Relaxed point defects in GaSe2 (P-1)

Each is one defect in a periodic cell, named by the atoms that it adds and removes. Nearby atoms may have rearranged, and its site needn't be the most stable one. Unless it was free, the lattice is the bulk crystal's, which may come from another functional.

One Se vacancy (Ga20Se39), relaxed in r2SCAN+D4:
59
Lattice="-1.2852 -8.9588 -7.7735 -10.705 -5.7785 -0.0985 -29.0854 -4.9186 -7.7074" pbc="T T T"
Se -33.463 -15.808 -14.85
Ga -30.385 -12.051 -13.421
Ga -33.27 -17.224 -13.008
Ga -26.424 -11.617 -12.992
Se -28.279 -13.263 -12.816
Se -32.231 -13.537 -12.661
Se -24.44 -13.056 -12.681
Se -30.422 -10.803 -11.134
Se -26.526 -10.645 -10.725
Se -25.562 -15.944 -10.551
Se -21.708 -15.691 -10.615
Ga -28.44 -12.196 -10.582
Se -34.199 -11.02 -10.597
Se -22.665 -10.502 -10.624
Se -18.768 -10.303 -10.612
Ga -32.152 -12.42 -10.455
Ga -24.538 -12.101 -10.393
Ga -20.639 -11.91 -10.351
Ga -36.048 -12.638 -10.308
Ga -16.766 -11.734 -10.28
Ga -12.786 -11.514 -9.956
Se -17.589 -7.767 -8.571
Se -24.377 -13.488 -8.521
Se -20.458 -13.31 -8.497
Se -16.563 -13.166 -8.457
Se -32.939 -8.641 -8.477
Se -29.062 -8.485 -8.478
Se -21.29 -8.031 -8.478
Se -25.178 -8.32 -8.389
Se -12.728 -13.026 -8.125
Se -8.381 -11.019 -7.17
Se -23.591 -11.688 -7.15
Se -19.715 -11.497 -7.119
Se -28.265 -6.724 -7.069
Se -16.736 -6.055 -7.132
Se -15.874 -11.361 -7.046
Se -20.621 -6.291 -6.979
Se -24.366 -6.596 -6.943
Ga -16.575 -7.511 -5.306
Ga -28.089 -8.119 -5.207
Ga -12.731 -7.334 -5.211
Ga -8.89 -7.139 -5.173
Ga -5.076 -7.071 -5.158
Ga -24.187 -7.974 -5.054
Ga -20.464 -7.727 -5.133
Se -18.42 -9.133 -5.016
Se -14.583 -8.97 -5.023
Se -10.729 -8.766 -4.986
Se -6.939 -8.641 -4.911
Se -19.271 -3.923 -4.852
Se -15.382 -3.764 -4.771
Se -22.199 -9.384 -4.632
Se -16.616 -6.596 -2.987
Se -12.819 -6.442 -2.908
Se -8.956 -6.254 -2.863
Ga -14.648 -8.076 -2.714
Ga -10.816 -7.876 -2.677
Ga -7.728 -2.434 -2.633
Se -7.674 -3.893 -0.821
